Relaxed structures: Fm-3m Pd(100) on P42/n Zr3Ge(100)

8 cells of Pd(100) on 1 of Zr3Ge(100), with [011] along [001]; the film is strained by +0.5% and −0.9% in the plane and +0.5% along its normal. The learned potential PET-MAD placed the film on the substrate, for up to three pairs of terminations. DFT then relaxed up to 6 Å on each side of the interface, with the rest of the substrate held and the rest of the film rigid, and the same atoms of each slab alone.

The strained slab of Fm-3m Pd(100) alone (Pd48), relaxed in r2SCAN+rVV10:
48
Lattice="5.4603 0 0 0 11.0786 0 0 0 23.04" pbc="T T F"
Pd 1.628 0.76 6.686
Pd 4.357 0.758 6.687
Pd 1.632 3.532 6.687
Pd 4.363 3.527 6.689
Pd 1.635 6.298 6.689
Pd 4.364 6.3 6.687
Pd 1.624 9.066 6.69
Pd 4.354 9.067 6.687
Pd 0.262 2.143 8.613
Pd 2.992 2.143 8.613
Pd 0.266 4.915 8.616
Pd 2.996 4.913 8.615
Pd 0.262 7.683 8.615
Pd 2.993 7.682 8.616
Pd 0.259 10.452 8.613
Pd 2.989 10.452 8.614
Pd 1.624 0.759 10.552
Pd 4.355 0.759 10.552
Pd 1.627 3.526 10.553
Pd 4.358 3.527 10.554
Pd 1.628 6.296 10.553
Pd 4.359 6.297 10.554
Pd 1.624 9.066 10.554
Pd 4.355 9.067 10.554
Pd 0.26 2.141 12.489
Pd 2.991 2.141 12.489
Pd 0.26 4.911 12.489
Pd 2.991 4.911 12.489
Pd 0.26 7.681 12.489
Pd 2.991 7.681 12.489
Pd 0.26 10.45 12.489
Pd 2.991 10.45 12.489
Pd 1.625 0.756 14.428
Pd 4.355 0.756 14.428
Pd 1.625 3.525 14.428
Pd 4.355 3.525 14.428
Pd 1.625 6.295 14.428
Pd 4.355 6.295 14.428
Pd 1.625 9.065 14.428
Pd 4.355 9.065 14.428
Pd 0.261 2.141 16.354
Pd 2.991 2.141 16.354
Pd 0.261 4.911 16.354
Pd 2.991 4.911 16.354
Pd 0.261 7.68 16.354
Pd 2.991 7.68 16.354
Pd 0.261 10.45 16.354
Pd 2.991 10.45 16.354

The interface (Ge12Pd48Zr36), relaxed in r2SCAN+rVV10:
96
Lattice="5.4603 0 0 0 11.0786 0 0 0 40.32" pbc="T T F"
Ge 1.274 3.308 6.672
Zr 4.08 3.885 6.683
Zr 2.435 10.018 7.387
Zr 5.428 0.938 7.556
Zr 1.501 5.831 7.826
Zr 5.366 8.645 8.254
Ge 4.264 6.015 8.371
Zr 2.728 1.977 8.632
Zr 0.044 3.531 9.396
Ge 3.926 10.632 9.542
Zr 2.703 7.966 9.711
Zr 1.232 10.804 10.235
Zr 2.872 4.658 10.553
Zr 0.177 6.695 10.78
Ge 1.59 2.29 11.346
Zr 4.265 1.544 11.487
Zr 4.251 9.531 12.075
Ge 1.566 8.812 12.238
Zr 0.182 4.361 12.687
Zr 2.912 6.447 12.957
Zr 1.209 0.295 13.326
Zr 2.769 3.147 13.777
Ge 3.894 0.459 14.046
Zr 0.039 7.536 14.171
Zr 2.691 9.081 14.927
Ge 4.296 5.08 15.052
Zr 5.421 2.392 15.321
Zr 1.521 5.244 15.771
Zr 5.278 10.171 16.14
Zr 2.548 1.178 16.411
Ge 1.164 7.806 16.86
Zr 3.939 7.087 17.023
Zr 3.899 4.023 17.621
Ge 1.123 3.3 17.761
Zr 2.619 9.859 18.172
Zr 5.192 0.911 18.531
Zr 1.598 5.893 18.956
Zr 5.44 8.736 19.269
Zr 2.575 1.933 19.647
Ge 4.359 6.072 19.633
Zr 5.428 3.547 20.355
Ge 3.787 10.557 20.536
Zr 3.156 7.998 21.373
Zr 2.901 4.591 21.753
Zr 1.011 10.275 21.759
Zr 0.438 6.744 21.878
Ge 1.329 1.963 22.164
Zr 4.022 1.526 22.35
Pd 5.362 3.785 23.145
Pd 4.73 8.718 23.628
Pd 2.008 8.622 23.739
Pd 1.83 5.867 23.89
Pd 4.419 6.067 23.858
Pd 2.246 0.295 23.986
Pd 2.467 3.167 24.025
Pd 5.049 0.227 24.103
Pd 0.606 7.284 25.848
Pd 3.625 1.742 25.946
Pd 0.855 1.781 25.902
Pd 0.694 4.499 25.864
Pd 3.342 7.314 25.892
Pd 3.528 9.978 25.903
Pd 3.492 4.547 25.966
Pd 0.827 9.948 25.978
Pd 2.17 0.348 27.874
Pd 4.901 0.341 27.875
Pd 2.152 3.125 27.878
Pd 4.896 3.128 27.89
Pd 2.077 5.894 27.869
Pd 4.827 5.902 27.884
Pd 2.119 8.638 27.909
Pd 4.839 8.643 27.894
Pd 0.767 1.733 29.829
Pd 3.498 1.733 29.829
Pd 0.767 4.503 29.829
Pd 3.498 4.503 29.829
Pd 0.767 7.273 29.829
Pd 3.498 7.273 29.829
Pd 0.767 10.042 29.829
Pd 3.498 10.042 29.829
Pd 2.132 0.348 31.768
Pd 4.862 0.348 31.768
Pd 2.132 3.117 31.768
Pd 4.862 3.117 31.768
Pd 2.132 5.887 31.768
Pd 4.862 5.887 31.768
Pd 2.132 8.657 31.768
Pd 4.862 8.657 31.768
Pd 0.768 1.733 33.694
Pd 3.498 1.733 33.694
Pd 0.768 4.503 33.694
Pd 3.498 4.503 33.694
Pd 0.768 7.272 33.694
Pd 3.498 7.272 33.694
Pd 0.768 10.042 33.694
Pd 3.498 10.042 33.694

The interface (Ge12Pd48Zr36), relaxed in r2SCAN+rVV10:
96
Lattice="5.4603 0 0 0 11.0786 0 0 0 40.32" pbc="T T F"
Zr 2.363 10.204 6.818
Zr 5.452 0.844 7.04
Zr 1.574 5.7 7.396
Zr 5.414 8.619 7.707
Ge 4.33 5.969 7.847
Zr 2.675 2.034 8.057
Zr 0.001 3.552 8.786
Ge 3.917 10.636 8.978
Zr 2.723 7.969 9.094
Zr 1.23 10.785 9.698
Zr 2.851 4.67 10.048
Zr 0.242 6.699 10.236
Ge 1.566 2.291 10.756
Zr 4.249 1.547 10.896
Zr 4.247 9.521 11.516
Ge 1.577 8.795 11.676
Zr 0.182 4.361 12.122
Zr 2.912 6.447 12.393
Zr 1.209 0.295 12.761
Zr 2.769 3.147 13.211
Ge 3.894 0.459 13.481
Zr 0.039 7.536 13.606
Zr 2.691 9.081 14.362
Ge 4.296 5.08 14.487
Zr 5.421 2.392 14.756
Zr 1.521 5.244 15.206
Zr 5.278 10.171 15.575
Zr 2.548 1.178 15.846
Ge 1.164 7.806 16.294
Zr 3.939 7.087 16.458
Zr 3.939 3.992 17.049
Ge 1.164 3.272 17.213
Zr 2.586 9.895 17.63
Zr 5.241 0.948 17.895
Zr 1.494 5.825 18.318
Zr 5.439 8.677 18.767
Ge 4.266 6.022 18.994
Zr 2.679 2.041 19.188
Zr 5.445 3.538 19.885
Ge 3.963 10.641 19.968
Zr 2.686 8.015 20.162
Zr 1.293 10.821 20.833
Zr 2.846 4.719 21.051
Zr 0.222 6.505 21.339
Ge 1.502 2.326 21.827
Zr 4.212 1.507 21.957
Zr 4.331 9.235 22.339
Pd 2.95 6.937 22.892
Ge 1.611 8.976 22.875
Pd 4.35 4.726 23.227
Pd 1.478 4.769 23.34
Pd 0.239 10.939 23.741
Pd 0.107 7.306 23.822
Pd 2.91 10.922 23.766
Pd 0.178 2.489 23.986
Pd 2.889 2.52 23.959
Pd 4.279 9.181 25.533
Pd 1.557 9.158 25.552
Pd 1.59 6.392 25.749
Pd 4.276 0.954 25.84
Pd 4.206 6.377 25.757
Pd 1.543 0.955 25.869
Pd 1.542 3.763 25.946
Pd 4.263 3.753 25.898
Pd 0.173 7.871 27.659
Pd 2.907 7.877 27.676
Pd 0.177 10.558 27.695
Pd 2.912 10.561 27.685
Pd 0.171 2.306 27.798
Pd 2.912 2.297 27.799
Pd 0.166 5.141 27.788
Pd 2.907 5.122 27.81
Pd 1.54 0.932 29.693
Pd 4.27 0.932 29.693
Pd 1.54 3.702 29.693
Pd 4.27 3.702 29.693
Pd 1.54 6.471 29.693
Pd 4.27 6.471 29.693
Pd 1.54 9.241 29.693
Pd 4.27 9.241 29.693
Pd 0.175 2.316 31.632
Pd 2.905 2.316 31.632
Pd 0.175 5.086 31.632
Pd 2.905 5.086 31.632
Pd 0.175 7.855 31.632
Pd 2.905 7.855 31.632
Pd 0.175 10.625 31.632
Pd 2.905 10.625 31.632
Pd 1.541 0.932 33.558
Pd 4.271 0.932 33.558
Pd 1.541 3.702 33.558
Pd 4.271 3.702 33.558
Pd 1.541 6.471 33.558
Pd 4.271 6.471 33.558
Pd 1.541 9.241 33.558
Pd 4.271 9.241 33.558
